Relaxed crystal structures

EuNiIn5 (P4/mmm), relaxed in r2SCAN:
{"group": "P4/mmm", "cell": {"a": 4.623, "c": 7.52}, "sites": [["Eu", "1a", 0, 0, 0], ["Ni", "1b", 0, 0, 0.5], ["In", "1c", 0.5, 0.5, 0], ["In", "4i", 0, 0.5, 0.3072]]}

In4C3 (R-3m), no spin, relaxed in r2SCAN:
{"group": "R-3m", "cell": {"a": 3.746, "c": 29.305}, "sites": [["In", "6c", 0, 0, 0.294], ["In", "6c", 0, 0, 0.1265], ["C", "3a", 0, 0, 0], ["C", "6c", 0, 0, 0.2185]]}

InN (P63mc), no spin, relaxed in r2SCAN:
{"group": "P6_3mc", "cell": {"a": 3.548, "c": 5.722}, "sites": [["In", "2b", "1/3", "2/3", 0], ["N", "2b", "1/3", "2/3", 0.3793]]}

EuNiIn5 (P4/mmm), relaxed in BEEF-vdW:
{"group": "P4/mmm", "cell": {"a": 4.721, "c": 7.702}, "sites": [["Eu", "1a", 0, 0, 0], ["Ni", "1b", 0, 0, 0.5], ["In", "1c", 0.5, 0.5, 0], ["In", "4i", 0, 0.5, 0.3067]]}
